Relaxed point defects in SiC (P63mc)

Each is one defect in a periodic cell, named by the atoms that it adds and removes. Nearby atoms may have rearranged, and its site needn't be the most stable one. Unless it was free, the lattice is the bulk crystal's, which may come from another functional.

Ti in place of one Si atom (C32Si31Ti), relaxed in r2SCAN:
64
Lattice="7.6885 2.6634 -5.0481 -1.5377 7.9901 -5.0481 7.6885 2.6634 5.0481" pbc="T T T"
C 4.608 9.77 -8.178
C 7.69 9.764 -8.176
Si 6.146 8.883 -7.552
Si 3.078 8.878 -7.547
C 4.615 6.212 -5.654
C 7.687 6.346 -5.693
C 3.098 8.878 -5.653
C 6.143 8.896 -5.658
C 9.236 8.891 -5.655
C 10.757 11.524 -5.653
Ti 7.687 4.44 -5.083
Si 4.583 4.434 -5.025
Si 0.018 7.079 -5.026
Si 3.077 7.1 -5.028
Si 6.138 7.131 -5.025
Si 9.234 7.123 -5.023
Si 4.616 9.771 -5.025
Si 7.69 9.761 -5.027
Si 10.764 9.764 -5.022
Si 12.288 12.41 -5.024
C 1.543 4.443 -3.133
C 4.607 4.44 -3.128
C 7.686 4.44 -3.055
C 10.765 4.437 -3.128
C 3.074 7.104 -3.134
C 6.146 7.106 -3.127
C 9.222 7.102 -3.128
C 12.288 7.11 -3.137
C 4.611 9.758 -3.136
C 7.687 9.755 -3.136
C 10.76 9.766 -3.126
C 13.826 9.773 -3.137
Si 9.23 3.548 -2.493
Si -0.003 3.579 -2.514
Si 3.073 3.551 -2.5
Si 6.144 3.552 -2.492
Si 1.541 6.216 -2.501
Si 4.609 6.216 -2.503
Si 7.684 6.22 -2.493
Si 10.759 6.213 -2.502
Si 3.076 8.874 -2.5
Si 6.149 8.88 -2.502
Si 9.225 8.874 -2.5
Si 12.298 8.88 -2.501
C 1.656 0.819 -0.645
C 3.073 3.551 -0.604
C 6.148 3.558 -0.587
C 9.224 3.55 -0.588
C 13.725 6.149 -0.645
C 4.61 6.217 -0.608
C 7.681 6.214 -0.588
C 10.745 6.21 -0.608
C 6.151 8.879 -0.606
C 9.236 8.855 -0.606
Si 3.104 1.772 0.022
Si 4.607 4.446 0.021
Si 7.687 4.441 0.034
Si 10.766 4.437 0.021
Si 6.142 7.104 0.021
Si 9.224 7.094 0.026
C 10.773 4.445 1.912
C 7.686 4.439 1.955
Si 6.123 3.538 2.534
Si 9.251 3.537 2.535

Ti in place of one Si atom (C32Si31Ti, charge -2, atomic moments summing to 1.3 μB), loosely relaxed in r2SCAN:
64
Lattice="7.6885 2.6634 -5.0481 -1.5377 7.9901 -5.0481 7.6885 2.6634 5.0481" pbc="T T T"
C 4.609 9.773 -8.18
C 7.695 9.763 -8.175
Si 3.083 8.884 -7.547
Si 6.147 8.894 -7.55
C 4.618 6.211 -5.651
C 7.682 6.425 -5.72
C 3.121 8.877 -5.653
C 6.142 8.919 -5.658
C 9.249 8.9 -5.653
C 10.756 11.509 -5.654
Ti 7.688 4.439 -5.113
Si 0.034 7.087 -5.033
Si 3.083 7.097 -5.031
Si 6.152 7.14 -5.034
Si 9.217 7.124 -5.034
Si 4.622 9.779 -5.021
Si 7.696 9.763 -5.027
Si 10.765 9.764 -5.021
Si 12.277 12.424 -5.033
C 1.546 4.444 -3.137
C 4.604 4.439 -3.128
C 10.768 4.433 -3.127
C 3.076 7.101 -3.135
C 6.146 7.11 -3.128
C 9.217 7.101 -3.132
C 12.278 7.113 -3.139
C 7.689 9.749 -3.139
C 4.612 9.755 -3.137
C 10.759 9.767 -3.123
C 13.817 9.78 -3.139
C 7.686 4.44 -2.992
Si 3.071 3.549 -2.5
Si -0.006 3.585 -2.49
Si 6.167 3.567 -2.497
Si 9.205 3.562 -2.496
Si 1.542 6.215 -2.5
Si 4.616 6.212 -2.507
Si 7.682 6.192 -2.497
Si 10.748 6.209 -2.502
Si 3.076 8.873 -2.5
Si 6.15 8.882 -2.5
Si 9.224 8.866 -2.499
Si 12.301 8.877 -2.497
C 1.728 0.777 -0.67
C 13.654 6.114 -0.672
C 3.069 3.545 -0.603
C 9.231 3.548 -0.578
C 6.135 3.56 -0.578
C 4.609 6.216 -0.609
C 7.672 6.223 -0.578
C 10.724 6.2 -0.61
C 9.249 8.838 -0.605
C 6.152 8.885 -0.602
Si 3.104 1.753 0.015
Si 4.599 4.443 0.023
Si 7.683 4.442 0.036
Si 10.769 4.433 0.021
Si 6.139 7.111 0.023
Si 9.219 7.086 0.027
Si 12.269 7.081 0.014
C 10.778 4.446 1.909
C 7.685 4.44 1.957
Si 6.118 3.539 2.558
Si 9.253 3.535 2.559

Ti in place of one Si atom (C32Si31Ti, charge -4, atomic moments summing to 1.2 μB), loosely relaxed in r2SCAN:
64
Lattice="7.6885 2.6634 -5.0481 -1.5377 7.9901 -5.0481 7.6885 2.6634 5.0481" pbc="T T T"
C 4.608 9.773 -8.177
C 7.694 9.763 -8.175
Si 3.083 8.888 -7.534
Si 6.144 8.894 -7.549
C 4.604 6.219 -5.652
C 7.659 6.452 -5.747
C 6.13 8.925 -5.657
C 3.098 8.892 -5.643
C 9.255 8.879 -5.645
C 10.767 11.51 -5.646
Ti 7.744 4.468 -5.088
Si 0.018 7.084 -5.037
Si 3.072 7.11 -5.033
Si 6.143 7.135 -5.044
Si 9.209 7.055 -5.021
Si 4.605 9.783 -5.019
Si 7.7 9.751 -5.038
Si 10.762 9.759 -5.018
Si 12.295 12.442 -5.033
C 1.548 4.444 -3.138
C 4.61 4.441 -3.136
C 10.768 4.436 -3.122
C 3.072 7.105 -3.132
C 6.146 7.105 -3.132
C 9.22 7.102 -3.122
C 12.283 7.117 -3.137
C 7.688 9.739 -3.148
C 4.613 9.759 -3.134
C 10.76 9.769 -3.118
C 13.813 9.779 -3.148
C 7.683 4.435 -2.963
Si -0.012 3.587 -2.494
Si 3.082 3.555 -2.505
Si 6.172 3.568 -2.49
Si 9.205 3.573 -2.5
Si 1.542 6.214 -2.489
Si 4.616 6.211 -2.512
Si 7.69 6.179 -2.499
Si 10.746 6.207 -2.496
Si 3.074 8.877 -2.494
Si 6.151 8.879 -2.508
Si 9.224 8.864 -2.494
Si 12.303 8.881 -2.495
C 1.738 0.742 -0.698
C 13.664 6.121 -0.675
C 9.242 3.539 -0.579
C 3.09 3.56 -0.622
C 6.133 3.561 -0.57
C 4.609 6.215 -0.611
C 7.67 6.222 -0.577
C 10.727 6.201 -0.606
C 9.242 8.832 -0.599
C 6.149 8.875 -0.612
Si 3.029 1.784 0.024
Si 4.597 4.442 0.022
Si 7.695 4.436 0.034
Si 10.772 4.43 0.02
Si 6.137 7.112 0.016
Si 9.215 7.081 0.03
Si 12.292 7.087 0.005
C 10.783 4.45 1.906
C 7.695 4.44 1.952
Si 6.126 3.546 2.567
Si 9.26 3.524 2.55

Ti in place of one Si atom (C32Si31Ti, charge -3, atomic moments summing to 1.6 μB), loosely relaxed in r2SCAN:
64
Lattice="7.6885 2.6634 -5.0481 -1.5377 7.9901 -5.0481 7.6885 2.6634 5.0481" pbc="T T T"
C 4.609 9.773 -8.183
C 7.695 9.764 -8.169
Si 3.084 8.885 -7.547
Si 6.145 8.896 -7.539
C 4.606 6.219 -5.66
C 7.694 6.442 -5.739
C 3.115 8.884 -5.655
C 9.251 8.905 -5.656
C 10.755 11.507 -5.657
C 6.14 8.906 -5.648
Ti 7.663 4.452 -5.127
Si 4.63 4.438 -5.021
Si 0.027 7.091 -5.027
Si 3.076 7.102 -5.043
Si 6.159 7.09 -5.024
Si 9.219 7.122 -5.037
Si 4.621 9.779 -5.026
Si 7.691 9.759 -5.025
Si 10.763 9.766 -5.026
Si 12.277 12.42 -5.037
C 1.548 4.446 -3.142
C 4.603 4.437 -3.122
C 10.766 4.434 -3.119
C 3.077 7.101 -3.143
C 6.147 7.112 -3.124
C 9.218 7.101 -3.136
C 12.276 7.114 -3.14
C 7.686 9.749 -3.135
C 4.612 9.753 -3.141
C 10.758 9.769 -3.129
C 13.816 9.781 -3.139
C 7.693 4.436 -2.994
Si -0.003 3.59 -2.496
Si 3.07 3.552 -2.493
Si 6.174 3.574 -2.5
Si 9.203 3.565 -2.485
Si 1.544 6.216 -2.501
Si 4.621 6.21 -2.507
Si 7.68 6.18 -2.501
Si 10.745 6.209 -2.491
Si 3.077 8.871 -2.503
Si 6.147 8.882 -2.495
Si 9.224 8.866 -2.501
Si 12.297 8.88 -2.496
C 1.728 0.774 -0.666
C 13.646 6.094 -0.689
C 3.071 3.547 -0.598
C 9.236 3.545 -0.567
C 6.136 3.558 -0.579
C 4.61 6.216 -0.608
C 7.675 6.221 -0.578
C 10.736 6.209 -0.601
C 9.24 8.838 -0.609
C 6.153 8.88 -0.598
Si 3.089 1.759 0.024
Si 4.6 4.439 0.023
Si 7.683 4.439 0.033
Si 10.772 4.44 0.023
Si 6.143 7.111 0.024
Si 9.221 7.088 0.023
C 10.777 4.449 1.913
C 7.684 4.441 1.955
Si 6.116 3.534 2.552
Si 9.251 3.536 2.567

Ti in place of one Si atom (C32Si31Ti, charge -1, atomic moments summing to 0.8 μB), relaxed in r2SCAN:
64
Lattice="7.6885 2.6634 -5.0481 -1.5377 7.9901 -5.0481 7.6885 2.6634 5.0481" pbc="T T T"
C 4.607 9.767 -8.176
C 7.69 9.766 -8.179
Si 6.147 8.887 -7.551
Si 3.08 8.88 -7.546
C 4.621 6.211 -5.652
C 7.7 6.39 -5.711
C 3.113 8.879 -5.653
C 6.146 8.902 -5.658
C 9.246 8.899 -5.655
C 10.755 11.514 -5.654
Ti 7.674 4.439 -5.105
Si 0.024 7.097 -5.034
Si 3.081 7.1 -5.032
Si 6.157 7.127 -5.033
Si 9.231 7.129 -5.027
Si 4.622 9.773 -5.02
Si 7.695 9.762 -5.03
Si 10.765 9.764 -5.022
Si 12.28 12.411 -5.026
C 1.546 4.447 -3.139
C 4.601 4.439 -3.126
C 10.761 4.435 -3.126
C 3.074 7.103 -3.136
C 6.144 7.11 -3.13
C 9.218 7.099 -3.129
C 12.287 7.109 -3.133
C 4.611 9.758 -3.133
C 7.688 9.75 -3.142
C 10.759 9.765 -3.125
C 13.821 9.775 -3.138
C 7.668 4.439 -3.016
Si -0.002 3.586 -2.503
Si 3.071 3.551 -2.5
Si 6.149 3.56 -2.486
Si 9.204 3.556 -2.501
Si 1.541 6.218 -2.501
Si 4.612 6.214 -2.506
Si 7.672 6.201 -2.495
Si 10.752 6.212 -2.502
Si 3.073 8.873 -2.5
Si 6.15 8.881 -2.5
Si 9.223 8.868 -2.499
Si 12.3 8.878 -2.498
C 1.698 0.806 -0.672
C 3.077 3.548 -0.601
C 9.229 3.549 -0.584
C 6.142 3.556 -0.578
C 13.681 6.121 -0.647
C 4.612 6.215 -0.609
C 7.678 6.22 -0.583
C 10.734 6.206 -0.609
C 6.154 8.882 -0.603
C 9.24 8.852 -0.606
Si 3.104 1.76 0.019
Si 4.607 4.444 0.026
Si 7.686 4.442 0.036
Si 10.768 4.434 0.02
Si 6.143 7.107 0.022
Si 9.219 7.095 0.024
Si 12.27 7.088 0.02
C 10.777 4.446 1.907
C 7.689 4.442 1.957
Si 9.258 3.533 2.542
Si 6.126 3.539 2.555

Mn in place of one Si atom (C32MnSi31, charge +3, atomic moments summing to 3.3 μB), relaxed in r2SCAN:
64
Lattice="7.6885 2.6634 -5.0481 -1.5377 7.9901 -5.0481 7.6885 2.6634 5.0481" pbc="T T T"
C 4.609 9.76 -8.178
C 7.688 9.757 -8.179
Si 3.072 8.876 -7.542
Si 6.148 8.876 -7.539
C 4.605 6.218 -5.656
C 7.689 6.247 -5.662
C 3.074 8.88 -5.658
C 6.149 8.873 -5.658
C 9.226 8.878 -5.658
C 10.763 11.541 -5.658
Mn 7.688 4.439 -5.06
Si 4.594 4.456 -5.009
Si -0.006 7.079 -5.011
Si 3.071 7.104 -5.02
Si 6.125 7.11 -5.009
Si 9.248 7.108 -5.007
Si 4.613 9.764 -5.023
Si 7.685 9.763 -5.024
Si 10.762 9.766 -5.017
Si 12.307 12.406 -5.008
C 1.538 4.438 -3.135
C 4.603 4.442 -3.13
C 7.687 4.439 -3.134
C 10.77 4.442 -3.13
C 3.072 7.103 -3.135
C 6.143 7.108 -3.13
C 9.228 7.108 -3.129
C 12.298 7.107 -3.135
C 4.614 9.765 -3.136
C 7.685 9.763 -3.137
C 10.759 9.768 -3.132
C 13.832 9.765 -3.135
Si 6.132 3.543 -2.509
Si 9.242 3.541 -2.508
Si -0.003 3.553 -2.517
Si 3.072 3.552 -2.492
Si 1.539 6.212 -2.494
Si 4.608 6.217 -2.49
Si 7.686 6.234 -2.509
Si 10.764 6.217 -2.491
Si 3.078 8.877 -2.495
Si 6.148 8.88 -2.493
Si 9.225 8.88 -2.493
Si 12.296 8.88 -2.491
C 1.569 0.869 -0.615
C 3.082 3.554 -0.607
C 6.157 3.555 -0.615
C 9.222 3.553 -0.615
C 4.611 6.215 -0.609
C 7.688 6.207 -0.614
C 10.766 6.218 -0.609
C 13.811 6.196 -0.614
C 6.151 8.869 -0.607
C 9.223 8.877 -0.609
Si 3.092 1.792 0.037
Si 4.614 4.445 0.025
Si 7.689 4.438 0.018
Si 10.764 4.443 0.024
Si 6.145 7.097 0.025
Si 9.227 7.102 0.026
C 7.687 4.439 1.911
C 10.763 4.442 1.911
Si 6.147 3.552 2.531
Si 9.226 3.55 2.531

Pt in place of one Si atom (C32PtSi31, atomic moments summing to 1.3 μB), loosely relaxed in r2SCAN:
64
Lattice="7.6885 2.6634 -5.0481 -1.5377 7.9901 -5.0481 7.6885 2.6634 5.0481" pbc="T T T"
C 4.613 9.772 -8.184
C 7.692 9.763 -8.175
Si 6.149 8.886 -7.55
Si 3.079 8.881 -7.55
C 4.61 6.214 -5.654
C 7.673 6.403 -5.679
C 3.104 8.876 -5.658
C 6.144 8.903 -5.661
C 9.235 8.894 -5.658
C 10.753 11.517 -5.657
Pt 7.69 4.435 -5.068
Si 4.574 4.44 -5.028
Si 0.016 7.065 -5.02
Si 3.075 7.1 -5.032
Si 6.121 7.135 -5.015
Si 9.243 7.123 -5.011
Si 4.62 9.77 -5.03
Si 7.69 9.761 -5.029
Si 10.766 9.761 -5.021
Si 12.291 12.401 -5.028
C 1.543 4.445 -3.134
C 4.606 4.442 -3.132
C 10.773 4.439 -3.126
C 3.074 7.102 -3.138
C 6.142 7.11 -3.124
C 9.226 7.109 -3.125
C 12.284 7.112 -3.144
C 4.613 9.755 -3.145
C 7.689 9.751 -3.141
C 10.763 9.769 -3.127
C 13.823 9.776 -3.138
C 7.706 4.459 -3.02
Si 3.071 3.547 -2.5
Si 9.25 3.546 -2.489
Si -0.009 3.583 -2.514
Si 6.137 3.55 -2.498
Si 1.543 6.216 -2.501
Si 4.608 6.218 -2.503
Si 7.689 6.243 -2.486
Si 10.758 6.214 -2.498
Si 3.08 8.872 -2.504
Si 6.15 8.882 -2.501
Si 9.229 8.877 -2.499
Si 12.298 8.881 -2.5
C 13.657 6.113 -0.68
C 1.708 0.775 -0.645
C 3.074 3.548 -0.605
C 6.152 3.564 -0.589
C 9.222 3.552 -0.588
C 4.608 6.214 -0.611
C 7.677 6.214 -0.586
C 10.734 6.204 -0.608
C 6.151 8.872 -0.606
C 9.241 8.851 -0.606
Si 3.109 1.774 0.03
Si 4.602 4.448 0.019
Si 7.687 4.443 0.038
Si 10.768 4.435 0.021
Si 6.137 7.103 0.021
Si 9.221 7.093 0.025
C 10.774 4.444 1.909
C 7.684 4.439 1.962
Si 6.115 3.533 2.524
Si 9.252 3.529 2.531

Pt in place of one Si atom (C32PtSi31, charge +2), relaxed in r2SCAN:
64
Lattice="7.6885 2.6634 -5.0481 -1.5377 7.9901 -5.0481 7.6885 2.6634 5.0481" pbc="T T T"
C 4.601 9.767 -8.162
C 7.679 9.764 -8.164
Si 3.064 8.878 -7.543
Si 6.139 8.879 -7.541
C 7.68 6.355 -5.686
C 3.077 8.878 -5.651
C 6.141 8.887 -5.653
C 9.215 8.895 -5.654
C 10.743 11.542 -5.654
C 4.604 6.22 -5.648
Pt 7.678 4.445 -5.096
Si 4.547 4.47 -4.989
Si -0.003 7.052 -4.993
Si 3.064 7.108 -5.015
Si 6.091 7.143 -4.99
Si 9.267 7.138 -4.987
Si 4.604 9.77 -5.018
Si 7.676 9.77 -5.019
Si 10.764 9.766 -5.006
Si 12.29 12.376 -4.987
C 4.593 4.448 -3.114
C 7.676 4.445 -3.058
C 10.76 4.448 -3.116
C 1.536 4.452 -3.131
C 3.065 7.108 -3.125
C 6.133 7.114 -3.114
C 9.219 7.112 -3.114
C 12.279 7.116 -3.133
C 4.601 9.759 -3.131
C 7.68 9.758 -3.131
C 10.753 9.772 -3.12
C 13.816 9.777 -3.133
Si 6.106 3.54 -2.487
Si 9.249 3.537 -2.489
Si -0.012 3.59 -2.548
Si 3.06 3.554 -2.494
Si 1.536 6.222 -2.499
Si 4.595 6.224 -2.487
Si 10.756 6.223 -2.493
Si 7.676 6.259 -2.486
Si 3.068 8.875 -2.5
Si 6.14 8.889 -2.494
Si 9.22 8.887 -2.494
Si 12.288 8.886 -2.495
C 1.649 0.823 -0.639
C 3.069 3.556 -0.6
C 6.151 3.56 -0.586
C 9.207 3.561 -0.589
C 4.601 6.221 -0.6
C 7.68 6.209 -0.587
C 10.75 6.218 -0.605
C 13.713 6.151 -0.638
C 6.142 8.88 -0.599
C 9.226 8.876 -0.602
Si 7.679 4.444 0.031
Si 10.753 4.447 0.029
Si 4.603 4.455 0.026
Si 6.131 7.102 0.025
Si 9.217 7.107 0.031
Si 3.118 1.802 0.054
C 10.766 4.45 1.917
C 7.677 4.445 1.967
Si 6.11 3.541 2.501
Si 9.245 3.54 2.502

Pt in place of one Si atom (C32PtSi31, charge -2, atomic moments summing to 1.2 μB), loosely relaxed in r2SCAN:
64
Lattice="7.6885 2.6634 -5.0481 -1.5377 7.9901 -5.0481 7.6885 2.6634 5.0481" pbc="T T T"
C 4.608 9.774 -8.185
C 7.694 9.767 -8.183
Si 3.076 8.882 -7.554
Si 6.148 8.89 -7.555
C 7.681 6.367 -5.757
C 4.61 6.215 -5.66
C 3.095 8.874 -5.66
C 6.145 8.902 -5.661
C 9.243 8.882 -5.661
C 10.768 11.523 -5.66
Si 4.616 4.428 -5.042
Si 0.005 7.117 -5.04
Si 3.075 7.102 -5.04
Si 6.161 7.104 -5.042
Si 9.208 7.087 -5.039
Si 4.609 9.764 -5.025
Si 7.7 9.753 -5.027
Si 10.767 9.763 -5.032
Si 12.304 12.453 -5.04
Pt 7.69 4.44 -4.823
C 1.547 4.443 -3.146
C 4.612 4.436 -3.137
C 10.765 4.432 -3.134
C 3.076 7.101 -3.141
C 6.152 7.104 -3.137
C 9.216 7.101 -3.136
C 12.279 7.114 -3.146
C 4.615 9.755 -3.147
C 7.685 9.75 -3.146
C 10.758 9.767 -3.136
C 13.817 9.779 -3.146
C 7.688 4.437 -2.751
Si 9.23 3.547 -2.461
Si -0.006 3.561 -2.527
Si 3.073 3.552 -2.51
Si 6.147 3.552 -2.461
Si 1.54 6.209 -2.507
Si 4.619 6.21 -2.516
Si 7.685 6.215 -2.462
Si 10.752 6.21 -2.507
Si 3.081 8.878 -2.507
Si 6.149 8.878 -2.509
Si 9.221 8.874 -2.506
Si 12.297 8.88 -2.506
C 1.673 0.809 -0.706
C 13.703 6.146 -0.708
C 3.07 3.547 -0.614
C 6.107 3.537 -0.568
C 9.265 3.528 -0.568
C 4.616 6.213 -0.617
C 10.739 6.207 -0.613
C 7.678 6.258 -0.568
C 6.15 8.884 -0.613
C 9.239 8.861 -0.612
Si 3.064 1.763 0.009
Si 4.593 4.437 0.023
Si 7.685 4.44 -0.021
Si 10.78 4.435 0.022
Si 6.141 7.119 0.023
Si 9.224 7.105 0.024
C 7.684 4.441 1.89
C 10.776 4.449 1.903
Si 9.231 3.547 2.523
Si 6.139 3.55 2.521

Pt in place of one Si atom (C32PtSi31, charge -4), loosely relaxed in r2SCAN:
64
Lattice="7.6885 2.6634 -5.0481 -1.5377 7.9901 -5.0481 7.6885 2.6634 5.0481" pbc="T T T"
C 4.616 9.778 -8.175
C 7.711 9.762 -8.171
Si 3.085 8.895 -7.531
Si 6.157 8.897 -7.541
C 7.68 6.462 -5.782
C 4.613 6.228 -5.656
C 6.144 8.92 -5.652
C 3.109 8.891 -5.639
C 9.27 8.879 -5.64
C 10.794 11.522 -5.642
Si 4.657 4.433 -5.04
Si 9.197 7.048 -5.024
Si 0.003 7.147 -5.03
Si 3.079 7.114 -5.033
Si 6.185 7.092 -5.039
Si 7.714 9.747 -5.028
Si 4.62 9.777 -5.016
Si 10.776 9.77 -5.024
Si 12.331 12.491 -5.031
Pt 7.779 4.478 -4.85
C 13.822 9.784 -3.15
C 1.563 4.445 -3.146
C 4.619 4.442 -3.134
C 10.783 4.437 -3.118
C 3.086 7.106 -3.13
C 6.158 7.116 -3.134
C 9.228 7.112 -3.121
C 12.287 7.126 -3.143
C 4.628 9.762 -3.138
C 7.695 9.751 -3.148
C 10.764 9.779 -3.123
C 7.691 4.432 -2.752
Si 0.004 3.573 -2.506
Si 3.086 3.557 -2.504
Si 6.164 3.562 -2.466
Si 9.224 3.559 -2.48
Si 1.55 6.207 -2.484
Si 4.634 6.214 -2.514
Si 7.693 6.197 -2.489
Si 10.76 6.215 -2.493
Si 3.095 8.888 -2.487
Si 6.162 8.885 -2.504
Si 9.229 8.879 -2.484
Si 12.304 8.89 -2.499
C 1.761 0.761 -0.737
C 13.671 6.132 -0.709
C 6.113 3.547 -0.565
C 9.284 3.527 -0.57
C 3.087 3.559 -0.613
C 4.626 6.22 -0.613
C 10.745 6.213 -0.603
C 7.686 6.267 -0.574
C 6.162 8.887 -0.61
C 9.249 8.856 -0.593
Si 3.023 1.776 0.024
Si 4.603 4.444 0.025
Si 7.698 4.446 -0.026
Si 10.799 4.44 0.02
Si 6.154 7.128 0.021
Si 9.236 7.104 0.026
C 7.694 4.449 1.883
C 10.791 4.459 1.9
Si 9.247 3.551 2.538
Si 6.148 3.559 2.554

Pt in place of one Si atom (C32PtSi31, charge -3, atomic moments summing to 0.6 μB), loosely relaxed in r2SCAN:
64
Lattice="7.6885 2.6634 -5.0481 -1.5377 7.9901 -5.0481 7.6885 2.6634 5.0481" pbc="T T T"
C 4.601 9.776 -8.188
C 7.691 9.76 -8.185
Si 6.141 8.891 -7.554
Si 3.07 8.884 -7.549
C 7.66 6.393 -5.776
C 4.596 6.216 -5.669
C 3.104 8.875 -5.657
C 6.137 8.905 -5.66
C 9.241 8.876 -5.661
C 10.767 11.522 -5.66
Si 4.628 4.432 -5.04
Si 0.006 7.127 -5.045
Si 3.066 7.101 -5.045
Si 6.157 7.081 -5.043
Si 9.191 7.069 -5.045
Si 7.692 9.747 -5.03
Si 4.61 9.766 -5.028
Si 10.759 9.762 -5.035
Si 12.305 12.466 -5.042
Pt 7.669 4.455 -4.848
C 1.538 4.439 -3.151
C 12.267 7.117 -3.154
C 7.677 9.744 -3.151
C 13.805 9.779 -3.156
C 4.597 4.436 -3.137
C 10.763 4.428 -3.135
C 3.068 7.099 -3.143
C 6.14 7.107 -3.14
C 9.205 7.095 -3.142
C 4.607 9.755 -3.148
C 10.746 9.768 -3.138
C 7.687 4.427 -2.761
Si 3.065 3.548 -2.511
Si 9.22 3.546 -2.471
Si 6.145 3.561 -2.474
Si 1.531 6.205 -2.508
Si 4.613 6.208 -2.521
Si 7.669 6.199 -2.48
Si 10.742 6.205 -2.507
Si 3.074 8.878 -2.506
Si 6.142 8.879 -2.511
Si 9.21 8.868 -2.503
Si 12.286 8.881 -2.511
C 1.727 0.775 -0.718
C 13.662 6.142 -0.72
C 3.062 3.541 -0.617
C 6.097 3.538 -0.574
C 9.265 3.521 -0.572
C 4.607 6.212 -0.622
C 10.728 6.202 -0.613
C 7.669 6.255 -0.577
C 9.237 8.844 -0.612
C 6.147 8.885 -0.616
Si 3.049 1.749 0.006
Si 4.582 4.434 0.016
Si 7.68 4.436 -0.029
Si 10.774 4.435 0.019
Si 6.135 7.121 0.014
Si 9.22 7.093 0.018
C 7.678 4.439 1.882
C 10.771 4.449 1.898
Si 9.231 3.542 2.542
Si 6.128 3.553 2.523
Si 7.67 6.224 2.519

Pt in place of one Si atom (C32PtSi31, charge -1, atomic moments summing to 1.9 μB), relaxed in r2SCAN:
64
Lattice="7.6885 2.6634 -5.0481 -1.5377 7.9901 -5.0481 7.6885 2.6634 5.0481" pbc="T T T"
C 4.61 9.773 -8.181
C 7.692 9.766 -8.178
Si 6.147 8.887 -7.552
Si 3.079 8.881 -7.55
C 4.613 6.214 -5.658
C 7.683 6.403 -5.73
C 3.104 8.875 -5.657
C 6.144 8.904 -5.66
C 9.241 8.892 -5.658
C 10.758 11.52 -5.658
Si 4.591 4.434 -5.031
Pt 7.693 4.436 -4.983
Si 0.013 7.09 -5.029
Si 3.078 7.1 -5.035
Si 6.144 7.122 -5.03
Si 9.226 7.111 -5.028
Si 4.616 9.769 -5.024
Si 7.694 9.758 -5.027
Si 10.766 9.764 -5.026
Si 12.294 12.423 -5.029
C 1.546 4.445 -3.142
C 4.609 4.438 -3.132
C 10.765 4.435 -3.129
C 3.076 7.101 -3.138
C 6.148 7.106 -3.132
C 9.218 7.101 -3.132
C 12.281 7.112 -3.143
C 4.612 9.756 -3.142
C 7.688 9.75 -3.142
C 10.76 9.768 -3.131
C 13.82 9.777 -3.143
C 7.686 4.439 -2.904
Si 9.232 3.547 -2.472
Si -0.005 3.575 -2.521
Si 3.073 3.551 -2.504
Si 6.141 3.55 -2.472
Si 1.541 6.214 -2.504
Si 4.614 6.213 -2.51
Si 7.683 6.222 -2.473
Si 10.753 6.212 -2.503
Si 3.077 8.874 -2.504
Si 6.15 8.88 -2.505
Si 9.225 8.872 -2.502
Si 12.297 8.879 -2.503
C 1.708 0.789 -0.68
C 13.672 6.124 -0.681
C 3.073 3.549 -0.609
C 9.239 3.543 -0.576
C 6.131 3.551 -0.576
C 4.611 6.214 -0.614
C 7.677 6.231 -0.576
C 10.736 6.206 -0.611
C 6.151 8.88 -0.609
C 9.242 8.854 -0.609
Si 3.093 1.769 0.019
Si 4.599 4.443 0.021
Si 7.684 4.44 0.019
Si 10.772 4.437 0.021
Si 6.139 7.111 0.021
Si 9.223 7.097 0.024
C 7.685 4.44 1.928
C 10.776 4.447 1.906
Si 6.127 3.543 2.527
Si 9.245 3.539 2.527

Pt in place of one Si atom (C32PtSi31, charge +1, atomic moments summing to 0.6 μB), loosely relaxed in r2SCAN:
64
Lattice="7.6885 2.6634 -5.0481 -1.5377 7.9901 -5.0481 7.6885 2.6634 5.0481" pbc="T T T"
C 4.611 9.769 -8.174
C 7.692 9.758 -8.172
Si 3.078 8.877 -7.548
Si 6.148 8.883 -7.546
C 4.608 6.216 -5.656
C 7.655 6.369 -5.691
C 3.106 8.875 -5.657
C 6.146 8.898 -5.656
C 9.226 8.888 -5.66
C 10.755 11.535 -5.66
Pt 7.718 4.422 -5.111
Si 4.56 4.46 -5.007
Si 0.026 7.053 -5.01
Si 3.074 7.102 -5.028
Si 6.105 7.137 -5.008
Si 9.255 7.119 -5.005
Si 4.621 9.772 -5.027
Si 7.685 9.762 -5.027
Si 10.768 9.762 -5.016
Si 12.3 12.395 -5.005
C 1.539 4.443 -3.134
C 4.598 4.445 -3.122
C 7.692 4.436 -3.06
C 10.772 4.439 -3.125
C 3.072 7.103 -3.135
C 6.138 7.111 -3.122
C 9.222 7.102 -3.126
C 12.281 7.113 -3.141
C 4.61 9.761 -3.135
C 7.688 9.75 -3.14
C 10.759 9.767 -3.127
C 13.819 9.777 -3.141
Si 3.067 3.546 -2.499
Si 6.123 3.545 -2.497
Si 9.252 3.536 -2.496
Si -0.014 3.586 -2.535
Si 1.542 6.214 -2.506
Si 4.602 6.22 -2.497
Si 7.679 6.242 -2.496
Si 10.758 6.213 -2.498
Si 3.078 8.873 -2.506
Si 6.15 8.886 -2.499
Si 9.227 8.875 -2.5
Si 12.294 8.882 -2.502
C 1.724 0.779 -0.645
C 3.075 3.544 -0.604
C 6.154 3.563 -0.59
C 9.219 3.554 -0.592
C 4.606 6.218 -0.608
C 7.68 6.206 -0.59
C 10.743 6.207 -0.609
C 13.688 6.165 -0.644
C 6.156 8.881 -0.604
C 9.243 8.851 -0.608
Si 3.131 1.777 0.038
Si 7.687 4.44 0.032
Si 10.764 4.442 0.021
Si 4.603 4.451 0.019
Si 6.135 7.104 0.019
Si 9.225 7.091 0.023
C 10.776 4.445 1.908
C 7.689 4.438 1.97
Si 6.113 3.544 2.512
Si 9.264 3.529 2.521
